Relaxed structures from a DFT study of an adlayer of Cp on Si-terminated IrSi(011) (axes b < a < c)

They can include metastable forms and reference structures, such as a clean host or a free molecule. Learned potentials proposed many of the starting structures, and made any amorphous part.

A slab (C40H40Ir48Si48), relaxed in rev-vdW-DF2 with the first 48 atoms held:
176
Lattice="13.176 0 0 -5.5698 11.9409 0 0 0 25" pbc="T T F"
Si 6.923 2.416 6
Si -0.296 2.818 6
Si 2.237 5.401 6
Si 8.194 5.803 6
Si -2.449 8.386 6
Si 3.507 8.788 6
Si 6.04 11.371 6
Si -1.179 11.774 6
Ir 0.398 0.6 6.788
Ir 4.62 2.107 6.788
Ir 8.888 3.585 6.788
Ir -0.066 5.092 6.788
Ir 4.201 6.571 6.788
Ir 8.423 8.078 6.788
Ir -0.485 9.556 6.788
Ir 3.737 11.063 6.788
Ir 6.696 0.194 7.05
Ir 10.963 1.672 7.05
Ir 2.009 3.179 7.05
Ir 6.277 4.657 7.05
Ir -2.677 6.164 7.05
Ir 1.59 7.643 7.05
Ir 5.812 9.15 7.05
Ir -3.096 10.628 7.05
Si 2.703 0.961 7.837
Si 8.66 1.364 7.837
Si 11.193 3.947 7.837
Si 3.973 4.349 7.837
Si 6.506 6.932 7.837
Si -0.713 7.334 7.837
Si 1.82 9.917 7.837
Si 7.777 10.319 7.837
Si 12.434 0.724 8.916
Si 5.215 1.126 8.916
Si 7.747 3.709 8.916
Si 0.528 4.111 8.916
Si 3.061 6.694 8.916
Si 9.018 7.096 8.916
Si -1.625 9.68 8.916
Si 4.331 10.082 8.916
Ir 10.131 0.415 9.704
Ir 1.222 1.894 9.704
Ir 5.444 3.401 9.704
Ir 9.712 4.879 9.704
Ir 0.758 6.386 9.704
Ir 5.025 7.864 9.704
Ir -3.929 9.371 9.704
Ir 0.339 10.849 9.704
Ir 3.325 0.005 9.944
Ir 7.526 1.51 9.936
Ir 2.836 4.497 9.947
Ir 7.108 5.939 9.924
Ir -1.873 7.458 9.875
Ir 6.629 10.441 9.947
Ir -1.362 2.972 9.981
Ir 2.431 8.948 9.993
Si -4.546 11.602 10.649
Si 3.459 2.283 10.702
Si 9.553 2.641 10.68
Si -1.194 5.259 10.68
Si 4.853 5.636 10.686
Si 7.274 8.23 10.718
Si 0.141 8.587 10.69
Si 2.594 11.229 10.7
Si 5.96 2.34 11.766
Si 1.269 5.323 11.799
Si 5.117 11.265 11.784
Si 0.057 1.872 11.908
Si 8.504 4.916 11.889
Si 3.88 7.893 11.905
Si -3.411 8.297 11.883
Si -0.836 10.891 11.86
Ir -2.661 6.072 12.399
Ir -3.199 10.626 12.395
Ir 6.657 0.166 12.603
Ir 10.9 1.597 12.59
Ir 1.965 3.117 12.644
Ir 6.198 4.604 12.581
Ir 1.513 7.574 12.604
Ir -1.14 8.672 12.619
Ir 4.053 1.104 12.712
Ir 8.213 2.658 12.652
Ir -0.619 4.081 12.717
Ir 3.528 5.636 12.68
Ir 7.827 7.124 12.676
Ir 5.792 9.108 12.732
Ir 3.162 10.07 12.728
Ir 7.366 11.549 12.739
Si 8.894 0.505 13.362
Si 4.198 3.482 13.395
Si -0.595 6.523 13.454
Si 10.239 3.875 13.624
Si 8.173 9.364 13.618
Si 0.815 9.78 13.618
Si 1.761 0.757 13.67
Si 5.567 6.785 13.694
C 6.455 1.166 14.575
C 7.233 2.451 14.602
C 6.284 3.587 14.646
C 1.759 4.188 14.6
C 2.557 5.465 14.637
C 5.511 10.177 14.627
C 6.306 11.453 14.635
C 10.941 0.665 14.681
C 5.007 1.513 14.674
C 0.315 4.545 14.667
C 1.613 6.623 14.666
C 4.071 10.535 14.688
C 9.56 0.081 15.016
C 4.916 3.004 15.018
C 0.251 6.029 15.021
H -3.263 7.437 15.1
H 6.59 4.438 15.244
H 6.801 0.433 15.312
H 4.419 0.846 15.307
H 11.253 1.511 15.297
H -0.307 3.903 15.299
H 1.914 7.458 15.302
H 3.442 9.893 15.308
H 8.013 2.491 15.359
H 2.071 3.465 15.36
H 3.348 5.491 15.393
H 5.813 9.46 15.395
H -0.152 10.994 15.389
H 7.109 11.518 15.377
H 8.904 4.585 15.463
H -1.627 8.829 15.488
C 8.607 9.244 15.516
H -3.801 10.048 15.537
C 0.32 10.002 15.518
C 1.895 0.972 15.624
H 2.596 1.83 15.577
C 9.92 4.153 15.582
C 5.637 6.974 15.667
H 6.412 7.765 15.672
H -2.135 6.108 15.78
C 9.257 7.932 15.811
H 3.731 8.22 15.853
H 9.132 0.329 15.995
H 4.543 3.277 16.017
H -0.084 6.266 16.033
C -0.703 9.047 16.018
H 0 2.164 16.116
C -2.341 5.138 16.208
C 4.378 7.471 16.294
H -2.117 11.337 16.265
C 0.722 1.416 16.434
H 9.345 2.123 16.511
C -3.013 11.905 16.512
C 9.943 3.024 16.565
H 7.096 5.5 16.625
C 6.105 5.945 16.64
C 1.336 10.024 16.609
C 7.739 9.46 16.717
H 2.198 10.684 16.651
H 7.161 10.357 16.916
C 8.857 7.485 17.032
C -0.318 8.558 17.228
C -1.823 4.637 17.361
C 4.137 6.79 17.447
H 9.178 6.562 17.512
C 0.743 0.788 17.642
C 10.792 3.321 17.587
C 7.931 8.443 17.6
C 0.952 9.159 17.591
C 5.219 5.851 17.672
C -3.684 11.837 17.693
H -0.883 7.856 17.842
H -1.107 5.136 18.016
H 3.27 6.924 18.095
H 0.025 0.935 18.448
H 11.004 2.682 18.443
H 1.492 8.975 18.52
H -3.42 11.2 18.536
H 5.333 5.221 18.554
H 7.462 8.357 18.58

A slab (C40H40Ir48Si48), relaxed in rev-vdW-DF2 with the first 48 atoms held:
176
Lattice="13.176 0 0 -5.5698 11.9409 0 0 0 25" pbc="T T F"
Si 6.923 2.416 6
Si -0.296 2.818 6
Si 2.237 5.401 6
Si 8.194 5.803 6
Si -2.449 8.386 6
Si 3.507 8.788 6
Si 6.04 11.371 6
Si -1.179 11.774 6
Ir 0.398 0.6 6.788
Ir 4.62 2.107 6.788
Ir 8.888 3.585 6.788
Ir -0.066 5.092 6.788
Ir 4.201 6.571 6.788
Ir 8.423 8.078 6.788
Ir -0.485 9.556 6.788
Ir 3.737 11.063 6.788
Ir 6.696 0.194 7.05
Ir 10.963 1.672 7.05
Ir 2.009 3.179 7.05
Ir 6.277 4.657 7.05
Ir -2.677 6.164 7.05
Ir 1.59 7.643 7.05
Ir 5.812 9.15 7.05
Ir -3.096 10.628 7.05
Si 2.703 0.961 7.837
Si 8.66 1.364 7.837
Si 11.193 3.947 7.837
Si 3.973 4.349 7.837
Si 6.506 6.932 7.837
Si -0.713 7.334 7.837
Si 1.82 9.917 7.837
Si 7.777 10.319 7.837
Si 12.434 0.724 8.916
Si 5.215 1.126 8.916
Si 7.747 3.709 8.916
Si 0.528 4.111 8.916
Si 3.061 6.694 8.916
Si 9.018 7.096 8.916
Si -1.625 9.68 8.916
Si 4.331 10.082 8.916
Ir 10.131 0.415 9.704
Ir 1.222 1.894 9.704
Ir 5.444 3.401 9.704
Ir 9.712 4.879 9.704
Ir 0.758 6.386 9.704
Ir 5.025 7.864 9.704
Ir -3.929 9.371 9.704
Ir 0.339 10.849 9.704
Ir 3.328 0.006 9.943
Ir 7.526 1.509 9.934
Ir 2.837 4.498 9.948
Ir 7.103 5.939 9.929
Ir -1.869 7.465 9.871
Ir -1.364 2.968 9.97
Ir 2.432 8.948 10.006
Ir 6.63 10.44 9.95
Si -4.543 11.599 10.646
Si 3.466 2.286 10.698
Si 9.544 2.645 10.678
Si -1.187 5.261 10.653
Si 4.848 5.638 10.706
Si 7.268 8.231 10.725
Si 0.146 8.582 10.707
Si 2.595 11.228 10.71
Si 5.973 2.362 11.773
Si 1.277 5.333 11.8
Si 5.125 11.26 11.788
Si 0.072 1.859 11.901
Si 8.492 4.933 11.889
Si 3.876 7.906 11.922
Si -3.41 8.299 11.878
Si -0.821 10.893 11.861
Ir -2.661 6.077 12.358
Ir -3.186 10.624 12.387
Ir 6.669 0.18 12.601
Ir 10.91 1.598 12.555
Ir 1.969 3.112 12.641
Ir 6.194 4.619 12.615
Ir -1.137 8.684 12.637
Ir 4.066 1.106 12.699
Ir 8.232 2.69 12.672
Ir -0.615 4.069 12.668
Ir 3.521 5.65 12.709
Ir 7.819 7.134 12.687
Ir 1.499 7.576 12.652
Ir 7.383 11.543 12.746
Ir 5.79 9.121 12.763
Ir 3.164 10.09 12.757
Si 8.907 0.529 13.362
Si 4.197 3.487 13.407
Si -0.615 6.513 13.441
Si 10.266 3.892 13.598
Si 8.196 9.355 13.627
Si 0.826 9.792 13.642
Si 1.792 0.74 13.665
Si 5.545 6.803 13.719
C 6.458 1.163 14.573
C 7.23 2.445 14.622
C 1.714 4.158 14.595
C 0.261 4.484 14.643
C 5.501 10.223 14.648
C 6.32 11.481 14.638
C 10.975 0.713 14.655
C 5.009 1.495 14.666
C 6.271 3.573 14.684
C 2.483 5.448 14.651
C 1.513 6.582 14.71
C 4.07 10.616 14.727
C 9.592 0.171 15.022
C 4.903 2.979 15.03
C 0.146 5.957 15.033
H -3.05 7.5 15.143
H 11.301 1.567 15.248
H -0.34 3.798 15.242
H 6.799 0.421 15.298
H 4.429 0.811 15.286
H 6.56 4.423 15.288
H 8.037 2.478 15.356
H 2.033 3.436 15.354
H 3.277 5.476 15.404
H 1.788 7.413 15.361
H 5.795 9.499 15.412
H 3.423 10.011 15.367
H -0.26 10.932 15.375
H 7.118 11.539 15.387
H -2.221 5.193 15.481
H 8.335 5.374 15.476
C 8.681 9.233 15.507
C 0.364 10.034 15.547
H -3.78 10.086 15.526
C 1.974 0.924 15.621
H 2.669 1.787 15.572
C 10.307 4.302 15.559
H 3.635 8.315 15.64
C 5.517 7.03 15.685
H 6.331 7.784 15.741
H -1.365 8.565 15.653
C 9.437 7.984 15.835
H 9.186 0.497 15.99
H 4.518 3.237 16.028
C 8.945 4.653 16.015
H -0.235 6.168 16.041
H 0.097 2.107 16.067
C -0.476 8.96 16.137
C 4.228 7.59 16.183
H -2.044 11.287 16.28
C 0.801 1.363 16.421
C -2.942 11.856 16.514
C 10.783 3.35 16.601
C 1.39 10.284 16.603
H 2.14 11.069 16.583
H -1.382 2.971 16.7
C 5.851 6.012 16.717
C 7.799 9.411 16.704
H 6.817 5.534 16.799
H 7.15 10.264 16.879
C 8.642 3.945 17.141
C 9.089 7.556 17.078
C 3.865 6.961 17.334
C 0.014 8.611 17.356
C 9.789 3.145 17.511
C 0.802 0.737 17.629
H 9.486 6.679 17.587
C 8.081 8.444 17.618
C 1.175 9.432 17.644
H 7.7 3.955 17.689
C 4.885 5.992 17.677
C -3.624 11.788 17.689
H 2.946 7.141 17.892
H -0.405 7.858 18.024
H 0.073 0.88 18.427
H 9.853 2.511 18.395
H -3.367 11.15 18.534
H 4.901 5.389 18.586
H 7.627 8.352 18.605
H 1.762 9.394 18.561

A slab (C40H40Ir48Si48), relaxed in rev-vdW-DF2 with the first 48 atoms held:
176
Lattice="13.176 0 0 -5.5698 11.9409 0 0 0 25" pbc="T T F"
Si 6.923 2.416 6
Si -0.296 2.818 6
Si 2.237 5.401 6
Si 8.194 5.803 6
Si -2.449 8.386 6
Si 3.507 8.788 6
Si 6.04 11.371 6
Si -1.179 11.774 6
Ir 0.398 0.6 6.788
Ir 4.62 2.107 6.788
Ir 8.888 3.585 6.788
Ir -0.066 5.092 6.788
Ir 4.201 6.571 6.788
Ir 8.423 8.078 6.788
Ir -0.485 9.556 6.788
Ir 3.737 11.063 6.788
Ir 6.696 0.194 7.05
Ir 10.963 1.672 7.05
Ir 2.009 3.179 7.05
Ir 6.277 4.657 7.05
Ir -2.677 6.164 7.05
Ir 1.59 7.643 7.05
Ir 5.812 9.15 7.05
Ir -3.096 10.628 7.05
Si 2.703 0.961 7.837
Si 8.66 1.364 7.837
Si 11.193 3.947 7.837
Si 3.973 4.349 7.837
Si 6.506 6.932 7.837
Si -0.713 7.334 7.837
Si 1.82 9.917 7.837
Si 7.777 10.319 7.837
Si 12.434 0.724 8.916
Si 5.215 1.126 8.916
Si 7.747 3.709 8.916
Si 0.528 4.111 8.916
Si 3.061 6.694 8.916
Si 9.018 7.096 8.916
Si -1.625 9.68 8.916
Si 4.331 10.082 8.916
Ir 10.131 0.415 9.704
Ir 1.222 1.894 9.704
Ir 5.444 3.401 9.704
Ir 9.712 4.879 9.704
Ir 0.758 6.386 9.704
Ir 5.025 7.864 9.704
Ir -3.929 9.371 9.704
Ir 0.339 10.849 9.704
Ir 3.326 0.005 9.94
Ir 7.523 1.508 9.934
Ir 2.835 4.495 9.947
Ir 7.105 5.94 9.929
Ir -1.867 7.465 9.877
Ir 6.63 10.44 9.946
Ir -1.363 2.97 9.974
Ir 2.428 8.945 9.998
Si -4.543 11.601 10.645
Si 3.46 2.282 10.7
Si 9.548 2.641 10.673
Si -1.185 5.259 10.664
Si 4.848 5.635 10.695
Si 7.278 8.23 10.72
Si 0.142 8.584 10.718
Si 2.591 11.226 10.703
Si 5.953 2.338 11.767
Si 1.274 5.328 11.803
Si 5.116 11.258 11.781
Si 0.058 1.861 11.902
Si 8.497 4.918 11.884
Si 3.875 7.891 11.909
Si -3.389 8.308 11.877
Si -0.833 10.889 11.865
Ir -2.66 6.08 12.365
Ir -3.194 10.632 12.393
Ir 6.649 0.161 12.614
Ir 10.897 1.591 12.565
Ir 8.202 2.65 12.64
Ir 1.957 3.112 12.642
Ir 6.199 4.603 12.59
Ir 1.512 7.568 12.634
Ir 4.047 1.107 12.712
Ir -0.627 4.072 12.695
Ir 3.536 5.641 12.701
Ir 7.846 7.133 12.68
Ir -1.124 8.685 12.666
Ir 5.793 9.107 12.72
Ir 3.158 10.07 12.734
Ir 7.369 11.544 12.73
Si 8.893 0.506 13.359
Si 4.194 3.484 13.403
Si -0.611 6.508 13.455
Si 10.234 3.885 13.575
Si 8.204 9.356 13.621
Si 1.764 0.755 13.681
Si 5.591 6.786 13.689
Si 0.836 9.792 13.679
C 10.959 0.658 14.649
C 6.435 1.164 14.569
C 7.227 2.441 14.608
C 1.717 4.141 14.599
C 2.519 5.413 14.644
C 5.498 10.169 14.613
C 6.309 11.433 14.625
C 4.992 1.514 14.674
C 6.28 3.584 14.663
C 0.27 4.502 14.66
C 1.583 6.57 14.678
C 4.062 10.541 14.697
C 9.578 0.097 15.007
C 4.908 3.003 15.027
C 0.212 5.979 15.023
H -2.384 9.002 15.146
H 6.759 0.423 15.297
H 4.406 0.839 15.302
H 11.292 1.505 15.251
H -0.362 3.866 15.291
H 6.577 4.432 15.276
H 8.747 4.395 15.325
H 1.892 7.399 15.316
H 3.432 9.918 15.342
H 8.012 2.458 15.368
H 2.019 3.42 15.363
H 3.31 5.438 15.403
H 5.782 9.434 15.365
H 7.077 11.489 15.404
C 9.83 4.215 15.477
C 8.628 9.517 15.51
H -4.39 10.614 15.493
H -0.328 10.727 15.532
C 1.885 0.996 15.644
H 2.584 1.854 15.596
H -2.773 6.398 15.572
C 5.739 6.987 15.648
H 6.449 7.836 15.607
C 0.486 9.981 15.642
H -0.807 8.13 15.848
C -3.223 8.933 15.838
H 9.181 0.374 15.99
H -0.059 2.146 16.034
H 4.532 3.273 16.026
H -0.144 6.176 16.036
H 3.737 8.049 15.964
C 10.455 5.427 16.055
C -0.026 8.74 16.281
C 0.669 1.428 16.398
C 4.477 7.353 16.351
H -2.12 11.415 16.385
H 9.705 2.153 16.484
C 10.087 3.167 16.507
H 7.421 5.699 16.489
C 2.532 0.023 16.584
C 6.382 6.017 16.577
C 1.523 10.441 16.616
H 2.075 11.371 16.561
C 7.816 9.229 16.732
H 6.815 9.604 16.929
C -3.253 8.406 17.09
C -2.146 5.115 17.249
C 0.652 8.49 17.432
C 10.809 3.711 17.526
C 4.385 6.642 17.509
C 0.646 0.813 17.611
H -2.417 7.954 17.619
C 8.597 8.585 17.641
C 1.612 9.553 17.644
C 5.577 5.828 17.661
C -3.761 11.895 17.733
H -1.617 5.8 17.913
H 0.507 7.633 18.091
H 3.555 6.68 18.215
H -0.118 0.946 18.377
H 11.146 3.186 18.42
H 5.813 5.218 18.533
H 2.284 9.637 18.498
H 8.287 8.284 18.642
H -3.516 11.285 18.601

A slab (C45H45Ir48Si48), relaxed in rev-vdW-DF2 with the first 48 atoms held:
186
Lattice="13.176 0 0 -5.5698 11.9409 0 0 0 25" pbc="T T F"
Si 6.923 2.416 6
Si -0.296 2.818 6
Si 2.237 5.401 6
Si 8.194 5.803 6
Si -2.449 8.386 6
Si 3.507 8.788 6
Si 6.04 11.371 6
Si -1.179 11.774 6
Ir 0.398 0.6 6.788
Ir 4.62 2.107 6.788
Ir 8.888 3.585 6.788
Ir -0.066 5.092 6.788
Ir 4.201 6.571 6.788
Ir 8.423 8.078 6.788
Ir -0.485 9.556 6.788
Ir 3.737 11.063 6.788
Ir 6.696 0.194 7.05
Ir 10.963 1.672 7.05
Ir 2.009 3.179 7.05
Ir 6.277 4.657 7.05
Ir -2.677 6.164 7.05
Ir 1.59 7.643 7.05
Ir 5.812 9.15 7.05
Ir -3.096 10.628 7.05
Si 2.703 0.961 7.837
Si 8.66 1.364 7.837
Si 11.193 3.947 7.837
Si 3.973 4.349 7.837
Si 6.506 6.932 7.837
Si -0.713 7.334 7.837
Si 1.82 9.917 7.837
Si 7.777 10.319 7.837
Si 12.434 0.724 8.916
Si 5.215 1.126 8.916
Si 7.747 3.709 8.916
Si 0.528 4.111 8.916
Si 3.061 6.694 8.916
Si 9.018 7.096 8.916
Si -1.625 9.68 8.916
Si 4.331 10.082 8.916
Ir 10.131 0.415 9.704
Ir 1.222 1.894 9.704
Ir 5.444 3.401 9.704
Ir 9.712 4.879 9.704
Ir 0.758 6.386 9.704
Ir 5.025 7.864 9.704
Ir -3.929 9.371 9.704
Ir 0.339 10.849 9.704
Ir 7.521 1.516 9.935
Ir 2.844 4.481 9.945
Ir 7.123 5.939 9.903
Ir 2.421 8.912 9.892
Ir 6.649 10.464 9.928
Ir -2.26 11.925 9.943
Ir 11.792 2.964 10.006
Ir -1.873 7.479 9.975
Si 0.154 8.626 10.633
Si 2.595 11.237 10.638
Si 3.505 2.265 10.743
Si -1.26 5.274 10.702
Si 4.883 5.606 10.667
Si 7.311 8.207 10.705
Si -4.521 11.601 10.673
Si 9.515 2.632 10.756
Si 1.275 5.307 11.744
Si 3.842 7.856 11.837
Si 5.13 11.329 11.801
Si 0.077 1.958 11.87
Si 6.024 2.431 11.882
Si 8.469 4.915 11.925
Si -3.485 8.363 11.932
Si -0.83 10.977 11.86
Ir 5.836 9.079 12.388
Ir 1.508 7.599 12.477
Ir 3.178 10.069 12.546
Ir 6.75 0.175 12.55
Ir 6.147 4.73 12.569
Ir 3.506 5.599 12.642
Ir -1.199 8.639 12.568
Ir 7.337 11.575 12.642
Ir 2.019 3.184 12.684
Ir -0.622 4.154 12.681
Ir -2.822 6.106 12.733
Ir -3.105 10.66 12.655
Ir 4.11 1.252 12.758
Ir 10.982 1.679 12.813
Ir 8.27 2.634 12.788
Ir 7.789 7.178 12.79
Si -0.523 6.52 13.317
Si 9.08 0.315 13.437
Si 0.914 9.813 13.421
Si 1.788 0.933 13.52
Si 5.419 6.927 13.611
Si 10.155 3.828 13.688
Si 7.956 9.425 13.714
Si 4.365 3.444 13.776
C 1.776 4.34 14.531
C 2.55 5.627 14.541
C 12.776 0.302 14.625
C 7.182 0.725 14.631
C 0.349 4.688 14.613
C 1.593 6.765 14.582
C -1.269 9.194 14.616
H 4.05 9.593 14.745
C -2.241 10.332 14.672
C 11.753 1.318 14.937
C 7.5 2.135 14.945
H 6.721 2.888 14.865
H 6.195 0.354 14.962
C 10.263 6.068 14.967
C 0.244 6.169 14.961
H 6.842 11.271 14.978
H -1.635 8.296 15.135
H -3.203 10.058 15.093
C 0.913 0.734 15.242
H -1.612 4.428 15.23
H -1.974 6.599 15.163
H 1.925 7.616 15.172
C 0.05 9.709 15.199
H 10.801 0.914 15.296
H 2.063 3.601 15.289
H -0.161 3.991 15.27
H 3.357 5.722 15.267
C 2.798 11.934 15.251
C 10.501 4.611 15.39
C 4.95 7.617 15.4
H 2.687 10.866 15.427
H 7.573 4.392 15.474
H 7.4 6.874 15.464
C 4.028 8.788 15.481
C -1.588 11.364 15.479
H 5.946 8.048 15.599
H 3.492 0.321 15.845
H 0.603 8.985 15.814
H -4.127 11.858 15.752
C 4.435 3.468 15.863
H 5.288 4.18 15.887
H 7.713 8.444 15.895
C 7.871 9.525 15.863
C -0.351 10.951 15.89
C -0.781 2.163 15.952
H -0.137 6.407 15.965
H 5.635 1.553 16.105
C 0.52 1.827 16.143
C 8.414 2.13 16.07
C 9.438 6.652 16.143
H 5.668 10.126 16.068
H -3.569 7.729 16.201
C 8.883 0.867 16.289
C 7.906 6.413 16.338
C 7.492 4.993 16.37
C 4.879 2.2 16.509
C 6.676 10.188 16.468
H -1.31 2.872 16.575
H 8.697 3.004 16.642
C 4.613 6.849 16.629
C 3.317 8.73 16.644
H 0.24 11.426 16.675
H 2.912 4.917 16.846
H 1.18 2.265 16.894
C 3.428 3.967 16.876
C 10.389 4.647 16.882
H 5.109 5.935 16.923
H -3.221 9.465 16.887
C -4.238 9.847 16.876
H 2.615 9.479 17.014
H 9.59 0.568 17.064
C 10.066 5.882 17.291
C 3.675 7.52 17.353
H 10.689 3.844 17.557
C 7.031 4.668 17.604
C 7.011 10.81 17.636
C 4.251 2.001 17.696
C 7.519 6.908 17.715
C 3.358 3.113 17.931
H 6.654 3.695 17.92
C -4.763 10.593 17.89
H 7.685 7.922 18.074
H 10.028 6.225 18.324
H 3.269 7.21 18.316
H 6.327 11.361 18.281
H 4.406 1.155 18.366
C 7.077 5.857 18.446
H 2.747 3.263 18.822
H -4.214 10.94 18.766
H 6.773 5.89 19.492

A slab (C45H45Ir48Si48), relaxed in rev-vdW-DF2 with the first 48 atoms held:
186
Lattice="13.176 0 0 -5.5698 11.9409 0 0 0 25" pbc="T T F"
Si 6.923 2.416 6
Si -0.296 2.818 6
Si 2.237 5.401 6
Si 8.194 5.803 6
Si -2.449 8.386 6
Si 3.507 8.788 6
Si 6.04 11.371 6
Si -1.179 11.774 6
Ir 0.398 0.6 6.788
Ir 4.62 2.107 6.788
Ir 8.888 3.585 6.788
Ir -0.066 5.092 6.788
Ir 4.201 6.571 6.788
Ir 8.423 8.078 6.788
Ir -0.485 9.556 6.788
Ir 3.737 11.063 6.788
Ir 6.696 0.194 7.05
Ir 10.963 1.672 7.05
Ir 2.009 3.179 7.05
Ir 6.277 4.657 7.05
Ir -2.677 6.164 7.05
Ir 1.59 7.643 7.05
Ir 5.812 9.15 7.05
Ir -3.096 10.628 7.05
Si 2.703 0.961 7.837
Si 8.66 1.364 7.837
Si 11.193 3.947 7.837
Si 3.973 4.349 7.837
Si 6.506 6.932 7.837
Si -0.713 7.334 7.837
Si 1.82 9.917 7.837
Si 7.777 10.319 7.837
Si 12.434 0.724 8.916
Si 5.215 1.126 8.916
Si 7.747 3.709 8.916
Si 0.528 4.111 8.916
Si 3.061 6.694 8.916
Si 9.018 7.096 8.916
Si -1.625 9.68 8.916
Si 4.331 10.082 8.916
Ir 10.131 0.415 9.704
Ir 1.222 1.894 9.704
Ir 5.444 3.401 9.704
Ir 9.712 4.879 9.704
Ir 0.758 6.386 9.704
Ir 5.025 7.864 9.704
Ir -3.929 9.371 9.704
Ir 0.339 10.849 9.704
Ir 7.519 1.525 9.932
Ir 7.107 5.916 9.949
Ir -1.875 7.469 9.86
Ir 2.416 8.914 9.912
Ir 6.646 10.477 9.948
Ir -2.248 11.93 9.89
Ir -1.377 2.977 9.951
Ir 2.855 4.494 9.961
Si 3.525 2.268 10.73
Si -1.21 5.271 10.651
Si 7.294 8.224 10.696
Si 0.124 8.617 10.651
Si 2.572 11.243 10.671
Si -4.533 11.61 10.673
Si 9.469 2.676 10.759
Si 4.915 5.558 10.767
Si 1.281 5.308 11.764
Si 3.829 7.862 11.841
Si 5.11 11.29 11.816
Si 0.069 1.959 11.854
Si -3.453 8.357 11.904
Si -0.789 11.008 11.91
Si 6.069 2.579 11.968
Si 8.422 4.965 11.959
Ir -2.681 6.11 12.356
Ir 5.828 9.083 12.431
Ir -3.163 10.711 12.415
Ir 10.862 1.716 12.459
Ir 1.488 7.571 12.506
Ir 6.773 0.218 12.619
Ir -1.166 8.729 12.569
Ir 3.145 10.068 12.576
Ir 4.145 1.273 12.74
Ir 2.016 3.152 12.673
Ir -0.623 4.117 12.674
Ir 3.52 5.605 12.671
Ir 7.819 7.224 12.738
Ir 7.315 11.653 12.684
Ir 8.319 2.758 12.913
Ir 6.228 4.8 13.139
Si 9.109 0.395 13.405
Si -0.629 6.595 13.401
Si 1.872 0.861 13.494
Si 0.823 9.749 13.543
Si 8.075 9.51 13.586
Si 10.243 4.072 13.742
Si 5.364 7.004 13.711
Si 4.293 3.415 13.85
C 1.747 4.279 14.526
C 0.322 4.631 14.571
C 2.536 5.55 14.575
C 1.596 6.702 14.588
C 7.22 0.636 14.692
C 12.956 0.4 14.813
H 7.929 4.267 14.842
H 8.538 6.72 14.837
H 6.828 11.38 14.828
H 6.533 2.711 14.928
H 4.457 9.775 14.909
C 7.401 2.066 14.984
C 0.23 6.111 14.959
H -0.999 11.621 15.039
C 8.542 0.052 15.234
H 6.364 0.213 15.23
H -0.178 3.901 15.211
H 1.949 7.547 15.179
C 1.192 0.462 15.314
H 11.2 1.653 15.34
H 1.994 3.517 15.272
C 7.222 4.971 15.295
H 3.324 5.629 15.323
H -2.539 6.812 15.38
C 0.45 9.887 15.444
H 3.027 10.923 15.405
C 12.261 1.451 15.477
H -1.508 4.404 15.467
C 4.929 7.65 15.498
H 7.709 8.335 15.49
C 8.081 9.377 15.534
H -3.827 11.47 15.512
C 7.838 6.266 15.55
C 4.254 8.969 15.611
C 10.593 4.548 15.66
C -0.644 10.863 15.738
H 5.989 7.823 15.788
H 1.392 10.38 15.759
C 4.166 3.309 15.871
H 5.024 4.031 15.937
H -2.902 8.89 15.915
H 5.29 1.336 16.014
H -0.143 6.321 15.969
C 8.317 2.157 16.095
C -2.583 5.984 16.083
C 8.967 0.969 16.267
C 1.193 1.462 16.344
C -3.828 9.305 16.305
H 6.075 10.189 16.293
C -0.064 2.05 16.426
C 4.66 2.06 16.502
C 7.134 10.037 16.479
C 6.733 4.557 16.629
C 0.311 8.897 16.568
H 8.472 3.047 16.692
C 4.398 6.899 16.671
H 0.989 8.07 16.75
C 3.515 9.003 16.759
H 6.393 3.573 16.93
H 2.77 4.829 16.939
C 7.679 6.618 16.875
C -1.188 10.585 16.948
H 9.732 0.743 17.012
H 2.049 1.7 16.967
C 10.495 3.832 16.974
C 3.314 3.892 16.98
H 4.723 5.908 16.955
H -0.347 2.83 17.133
H 10.555 2.759 17.099
H 2.974 9.856 17.168
C -2.573 6.069 17.44
H 8.084 7.494 17.373
C 3.599 7.716 17.411
H -1.962 11.175 17.428
C 7.019 5.542 17.539
C -0.6 9.367 17.462
C -4.051 9.779 17.567
C 7.761 10.237 17.673
C 4.287 1.998 17.811
C 10.535 4.738 17.991
H -2.546 6.994 18.014
C 3.471 3.152 18.112
H 3.122 7.458 18.358
H -0.82 8.915 18.43
H -3.331 9.798 18.384
H 4.563 1.211 18.511
H 6.83 5.486 18.611
H 7.299 10.641 18.574
H 3.035 3.388 19.083
H 10.55 4.492 19.054
